Relaxed surfaces of KZr2Se4 (P21/m)

Miller indices refer to the conventional cell with roughly a = 6.6 Å, b = 7.6 Å, c = 8.4 Å, beta = 104.9°. A slab's termination, or an adsorbate's site, needn't be the most stable one. Unless it was free, the lattice is the bulk crystal's, which may come from another functional.

A (12-2) slab (8 K, 32 Se and 16 Zr atoms), relaxed in r2SCAN+rVV10:
56
Lattice="11.255 0 0 3.6828 13.0858 0 0 0 24.61" pbc="T T F"
K 3.809 2.384 7.71
Se 4.972 7.299 7.927
Se 8.697 0.699 7.984
Se 3.049 10.491 8.023
Se 6.764 3.962 8.065
Se 6.172 12.374 8.236
Se 11.817 2.513 8.267
Se 9.922 5.759 8.283
Se 8.121 9.068 8.267
K 11.019 10.85 8.461
Zr 9.241 3.194 8.624
Zr 7.369 6.497 8.621
Zr 5.556 9.779 8.559
Zr 14.81 13.007 8.607
K 2.708 7.959 10.252
Se 3.31 1.906 10.864
Se 12.63 5.128 10.878
Se 10.768 8.442 10.855
Se 8.891 11.733 10.879
Zr 6.308 12.403 11.048
Zr 11.973 2.56 11.065
Zr 10.056 5.863 11.06
Zr 8.188 9.145 11.068
Se 5.476 9.752 11.113
Se 14.859 12.977 11.147
Se 9.259 3.191 11.175
K 6.065 3.59 11.24
Se 7.349 6.518 11.174
K 9.047 0.802 13.37
Se 5.853 1.201 13.435
Se 11.446 10.96 13.436
Zr 3.139 1.832 13.545
Se 3.935 4.501 13.463
Se 13.318 7.726 13.497
Zr 10.607 8.332 13.542
Zr 8.739 11.615 13.55
Zr 12.486 5.075 13.562
Se 11.802 2.486 13.746
Se 9.904 5.744 13.731
Se 6.165 12.35 13.732
Se 8.026 9.036 13.755
K 4.831 9.518 14.358
Zr 5.871 1.198 15.986
Zr 3.985 4.471 16.003
Zr 11.425 10.981 15.989
K 7.776 6.628 16.149
Zr 13.239 7.698 16.051
Se 3.295 1.879 16.343
Se 10.673 8.409 16.343
Se 8.873 11.719 16.327
Se 12.623 5.103 16.374
Se 8.348 0.43 16.545
Se 6.415 3.693 16.626
Se 4.49 6.987 16.587
Se 13.823 10.179 16.683
K 11.303 2.008 16.9

A (001) slab (4 K, 16 Se and 8 Zr atoms), relaxed in r2SCAN+rVV10:
28
Lattice="6.5428 0 0 0 7.5727 0 0 0 31.5612" pbc="T T F"
K 3.325 5.68 8.059
Se 2.211 0.038 10.15
Se 5.495 1.893 10.145
Se 2.211 3.748 10.15
Se 5.545 5.68 10.158
Zr 4.409 0.02 11.75
Zr 4.409 3.766 11.75
Zr 1.177 5.68 11.75
Zr 1.109 1.893 11.771
Se 3.353 5.68 13.346
Se 3.289 1.893 13.355
Se 0.05 3.806 13.367
Se 0.05 7.553 13.367
K 5.426 1.893 15.734
K 1.268 5.68 15.827
Se 0.102 0.02 18.194
Se 3.341 1.893 18.215
Se 0.102 3.767 18.194
Se 3.405 5.68 18.206
Zr 5.518 1.893 19.811
Zr 2.285 3.807 19.812
Zr 5.585 5.68 19.79
Zr 2.285 7.553 19.812
Se 1.149 1.893 21.403
Se 4.483 3.825 21.411
Se 1.199 5.68 21.416
Se 4.483 7.535 21.411
K 3.369 1.893 23.502

A (201) slab (8 K, 32 Se and 16 Zr atoms), relaxed in r2SCAN+rVV10:
56
Lattice="7.5727 0 0 0 19.3875 0 0 0 24.4027" pbc="T T F"
K 5.68 1.516 7.75
Se 1.893 17.611 7.838
Se 5.68 17.618 7.826
Se 3.803 7.892 7.917
Se 7.556 7.892 7.917
Se 1.893 14.002 8.101
Se 5.68 13.999 8.109
Se 0.018 4.267 8.21
Se 3.768 4.267 8.21
K 1.893 10.618 8.154
Zr 3.795 15.891 8.436
Zr 7.564 15.891 8.436
Zr 5.68 6.11 8.537
Zr 1.893 6.182 8.542
K 5.68 9.411 10.227
Se 0.023 11.953 10.686
Se 3.763 11.953 10.686
Se 1.893 2.339 10.831
Se 5.68 2.279 10.854
Zr 5.68 13.822 10.878
Zr 1.893 13.858 10.899
Zr 3.798 4.192 11.024
Zr 7.561 4.192 11.024
Se 3.8 15.879 10.996
Se 7.559 15.879 10.996
K 1.893 18.545 10.975
Se 1.893 6.234 11.069
Se 5.68 6.217 11.09
Se 1.893 10.103 13.313
Se 5.68 10.086 13.333
Se 0.014 0.441 13.407
Se 3.773 0.441 13.407
Zr 0.012 12.128 13.379
Zr 3.774 12.128 13.379
K 5.68 17.163 13.428
Zr 1.893 2.499 13.524
Zr 5.68 2.463 13.503
Se 1.893 14.041 13.548
Se 5.68 13.981 13.571
Se 3.809 4.368 13.717
Se 7.55 4.368 13.717
K 1.893 6.909 14.175
Zr 5.68 10.139 15.86
Zr 1.893 10.21 15.866
Zr 0.009 0.43 15.967
Zr 3.777 0.43 15.967
K 5.68 5.702 16.249
Se 3.805 12.053 16.192
Se 7.554 12.053 16.192
Se 1.893 2.321 16.294
Se 5.68 2.318 16.301
Se 0.016 8.429 16.486
Se 3.77 8.429 16.486
Se 1.893 18.09 16.577
Se 5.68 18.097 16.564
K 1.893 14.804 16.653

A (12-1) slab (8 K, 32 Se and 16 Zr atoms), relaxed in r2SCAN+rVV10:
56
Lattice="9.1792 0 0 -2.8891 13.7482 0 0 0 27.0813" pbc="T T F"
Se 5.742 11.885 7.831
Se 2.461 5.096 7.933
Se 0.883 1.632 7.96
Se 3.991 8.537 8.013
K 2.599 11.464 8.389
Zr 4.562 6.171 9.045
Zr 2.931 2.804 9.094
Zr 6.161 9.612 9.062
Zr -1.474 13.093 9.077
Se 3.916 0.305 9.417
Se 5.458 3.679 9.401
Se 7.06 7.098 9.374
Se -0.485 10.562 9.401
K 1.035 7.582 9.605
K 8.256 2.544 10.537
Se 3.771 6.57 11.43
Se 5.355 9.966 11.448
Se 2.176 3.154 11.514
Se -2.259 13.441 11.481
Zr 3.184 0.616 12.094
Zr 4.732 4.05 12.085
Zr 6.332 7.453 12.082
Zr -1.269 10.89 12.09
Se 5.656 1.572 12.514
Se 7.218 4.981 12.533
Se -0.376 8.404 12.533
Se 1.17 11.854 12.527
K 4.254 12.517 12.999
K 2.291 7.254 14.082
Se 2.217 1.042 14.548
Se -2.258 11.367 14.548
Se 3.779 4.451 14.567
Se 5.376 7.917 14.555
Zr 4.703 1.973 14.997
Zr 6.251 5.407 14.987
Zr -1.365 8.881 14.992
Zr 0.214 12.318 15
Se 7.26 2.869 15.568
Se -0.374 6.33 15.6
Se 1.191 9.806 15.633
Se 2.775 13.201 15.651
K 1.179 3.479 16.544
K 5.511 12.19 17.476
Se 3.977 2.344 17.68
Se 5.519 5.718 17.664
Se 7.031 9.21 17.681
Se -0.514 12.673 17.707
Zr 6.504 3.219 17.987
Zr -1.159 6.678 18.005
Zr 0.385 10.16 18.02
Zr 1.984 13.6 18.036
K 3.947 8.307 18.693
Se 6.974 0.927 19.148
Se -0.627 4.391 19.121
Se 2.555 11.234 19.068
Se 0.804 7.886 19.25

A (20-1) slab (8 K, 32 Se and 16 Zr atoms), relaxed in r2SCAN+rVV10:
56
Lattice="7.5727 0 0 0 16.2592 0 0 0 27.9317" pbc="T T F"
Se 5.68 1.608 7.561
Se 1.893 2.049 7.741
Se 3.818 10.237 7.718
Se 7.541 10.237 7.718
K 5.68 13.034 8.472
Zr 1.893 9.37 9.236
Zr 3.795 1.121 9.279
Zr 7.565 1.121 9.279
K 1.893 4.971 9.283
Zr 5.68 9.283 9.292
Se 0.033 7.651 10.281
Se 3.753 7.651 10.281
Se 1.893 15.789 10.338
Se 5.68 15.77 10.455
Se 3.797 2.918 11.113
Se 7.562 2.918 11.113
Se 1.893 11.015 11.146
Se 5.68 11.01 11.169
K 5.68 5.496 11.805
Zr 1.893 1.411 12.468
Zr 5.68 1.392 12.492
Zr 0.01 9.455 12.475
Zr 3.776 9.455 12.475
K 1.893 13.653 12.819
Se 1.893 7.949 13.609
Se 0.013 16.168 13.648
Se 3.773 16.168 13.648
Se 5.68 7.983 13.672
Se 1.893 3.361 14.26
Se 5.68 3.394 14.323
Se 3.8 11.435 14.284
Se 7.559 11.435 14.284
K 5.68 13.949 15.112
Zr 1.893 9.951 15.44
Zr 3.796 1.888 15.457
Zr 7.563 1.888 15.457
Zr 5.68 9.933 15.464
K 1.893 5.848 16.127
Se 1.893 0.333 16.763
Se 5.68 0.328 16.785
Se 0.01 8.426 16.819
Se 3.776 8.426 16.819
Se 1.893 11.832 17.476
Se 5.68 11.814 17.593
Se 3.82 3.692 17.651
Se 7.539 3.692 17.651
Zr 1.893 2.061 18.64
K 5.68 6.372 18.648
Zr 5.68 1.973 18.696
Zr 0.008 10.223 18.653
Zr 3.778 10.223 18.653
K 1.893 14.568 19.46
Se 0.032 1.106 20.214
Se 3.755 1.106 20.214
Se 5.68 9.294 20.191
Se 1.893 9.735 20.371

A (122) slab (10 K, 40 Se and 20 Zr atoms), relaxed in r2SCAN+rVV10:
70
Lattice="11.255 0 0 2.6182 14.8903 0 0 0 28.9089" pbc="T T F"
K 10.249 0.111 7.628
Se 4.168 10.815 8.023
Se 4.732 14.562 8.011
Se 3.72 7.03 8.065
Se 3.403 3.233 8.245
Zr 2.187 1.555 9.834
Zr 2.902 5.285 9.794
Zr 3.506 8.992 9.756
Zr 4.104 12.714 9.769
Se 10.94 2.015 10.203
Se 11.656 5.721 10.18
K 8.524 6.489 10.161
Se 12.292 9.421 10.23
Se 12.881 13.128 10.236
K 6.154 2.581 11.588
Se 3.806 6.998 11.63
Se 4.468 10.752 11.604
Se 5.096 14.487 11.617
Se 3.048 3.335 11.721
Zr 10.98 0.054 12.233
Zr 11.596 3.835 12.22
Zr 12.335 7.519 12.227
Zr 12.978 11.195 12.242
Se 8.399 0.481 12.507
Se 8.991 4.258 12.506
Se 10.416 11.67 12.543
K 7.264 12.25 12.508
Se 9.749 8.008 12.582
Se 0.554 1.86 14.007
Se 1.219 5.578 14.039
K 5.075 8.685 13.987
Se 2.565 12.981 14.017
Se 1.932 9.262 14.073
Zr 9.146 2.284 14.43
Zr 9.842 6.024 14.454
Zr 10.539 9.765 14.479
Zr 11.152 13.469 14.454
Se 6.498 2.787 14.836
K 3.355 3.364 14.922
Se 7.211 6.47 14.87
Se 7.876 10.188 14.902
Se 8.483 13.958 14.892
Se 9.936 4.041 16.327
Se 9.269 0.378 16.366
Se 10.694 7.79 16.403
Se 11.286 11.568 16.402
K 3.784 14.689 16.401
Zr 6.707 0.854 16.666
Zr 7.35 4.53 16.682
Zr 8.089 8.214 16.689
Zr 8.705 11.995 16.676
Se 5.382 8.714 17.188
Se 3.962 1.296 17.305
Se 4.624 5.051 17.279
K 2.276 9.468 17.32
Se 5.953 12.452 17.292
Se 7.393 2.628 18.679
K 11.161 5.559 18.748
Se 8.029 6.328 18.728
Se 8.745 10.034 18.706
Se 9.422 13.811 18.673
Zr 5.528 6.764 19.115
Zr 6.243 10.494 19.075
Zr 6.944 14.225 19.14
Zr 4.924 3.057 19.153
Se 5.027 8.815 20.664
Se 4.71 5.019 20.844
Se 4.262 1.233 20.886
Se 6.316 12.377 20.898
K 9.436 11.938 21.281

A (121) slab (8 K, 32 Se and 16 Zr atoms), relaxed in r2SCAN+rVV10:
56
Lattice="11.8327 0 0 2.2412 11.6868 0 0 0 28.1869" pbc="T T F"
K 2.777 1.818 7.335
Se 12.565 7.949 8.037
Se 10.112 10.889 8.049
Se 5.817 2.411 8.111
Se 3.105 4.95 8.092
Zr 2.004 6.578 9.825
Zr 11.432 9.496 9.783
Zr 6.864 0.744 9.864
Zr 4.495 3.753 9.974
K 8.82 5.003 10.526
Se 2.685 2.22 10.931
Se 12.084 5.122 10.973
Se 9.678 8.078 10.976
Se 7.308 10.999 10.969
Se 8.912 0.01 11.406
Se 1.705 8.785 11.391
Se 6.559 2.928 11.534
Se 4.097 5.893 11.452
K 0.221 0.258 11.843
Zr 4.601 1.35 12.777
Zr 2.177 4.282 12.782
Zr 11.65 7.231 12.767
Zr 9.261 10.149 12.763
K 4.169 8.305 13.53
Se 12.086 2.719 13.826
Se 9.743 5.659 13.778
Se 7.379 8.582 13.807
Se 4.923 11.474 13.804
Se 6.597 0.568 14.383
Se 4.14 3.46 14.38
Se 1.777 6.384 14.409
Se 11.266 9.323 14.361
K 7.351 3.738 14.657
Zr 2.259 1.894 15.424
Zr 11.702 4.811 15.42
Zr 9.343 7.76 15.405
Zr 6.919 10.693 15.41
K 9.057 0.097 16.344
Se 7.423 6.149 16.735
Se 4.96 9.115 16.653
Se 0.366 0.346 16.781
Se 9.814 3.257 16.795
Se 4.211 1.044 17.218
Se 1.841 3.964 17.211
Se 11.268 6.921 17.214
Se 8.835 9.823 17.256
K 2.7 7.04 17.661
Zr 7.024 8.289 18.212
Zr 4.656 11.298 18.323
Zr 11.92 2.547 18.404
Zr 9.515 5.464 18.362
Se 1.407 1.154 20.138
Se 10.787 4.093 20.15
Se 8.414 7.093 20.095
Se 5.703 9.631 20.076
K 8.743 10.225 20.852

A (120) slab (8 K, 32 Se and 16 Zr atoms), relaxed in r2SCAN+rVV10 with the first 20 atoms held:
56
Lattice="8.3263 0 0 -3.3482 14.7434 0 0 0 27.9297" pbc="T T F"
K 0.234 11.601 11.745
Zr 6.652 1.537 12.341
Zr 5.796 5.231 12.345
Zr 4.978 8.909 12.341
Zr 4.16 12.587 12.336
K 1.396 6.217 12.936
Se -0.676 3.715 13.627
Se -1.533 7.402 13.645
Se -3.192 14.735 13.622
Se -2.351 11.071 13.652
Se 4.837 1.1 14.285
Se 3.98 4.787 14.303
Se 3.147 8.509 14.308
Se 2.306 12.174 14.277
K 1.908 2.284 14.994
Zr 5.834 3.271 15.585
Zr 4.978 6.964 15.589
Zr 4.122 10.658 15.594
Zr 3.304 14.336 15.589
K -0.279 11.644 16.184
Se 5.098 5.091 7.637
Se 4.373 8.737 7.58
Se 3.548 12.458 7.557
Se 5.823 1.367 7.665
K 1.991 6.499 8.233
Zr 4.741 10.796 9.141
Zr 6.328 3.407 9.213
Zr 5.629 7.118 9.209
Zr 3.828 14.459 9.167
K 3.047 0.759 9.373
Se 0.046 1.93 10.211
Se -0.703 5.598 10.243
Se -2.418 13.014 10.246
Se -1.566 9.325 10.26
Se 3.879 6.731 11.036
Se 3.073 10.384 11.038
Se 4.662 3.044 11.124
Se 2.175 14.082 11.094
Se 6.969 5.457 16.806
Se 6.107 9.162 16.836
Se 7.752 1.77 16.894
Se 5.209 12.861 16.892
Se 4.007 2.903 17.687
Se 3.258 6.571 17.718
Se 2.374 10.231 17.684
Se 1.521 13.919 17.67
K 0.257 7.743 18.557
Zr 6.001 1.383 18.72
Zr 5.302 5.094 18.717
Zr 4.454 8.785 18.763
Zr 3.541 12.449 18.788
K 1.313 2.002 19.697
Se 6.532 3.41 20.293
Se 5.807 7.134 20.264
Se 3.909 14.508 20.35
Se 4.734 10.787 20.373
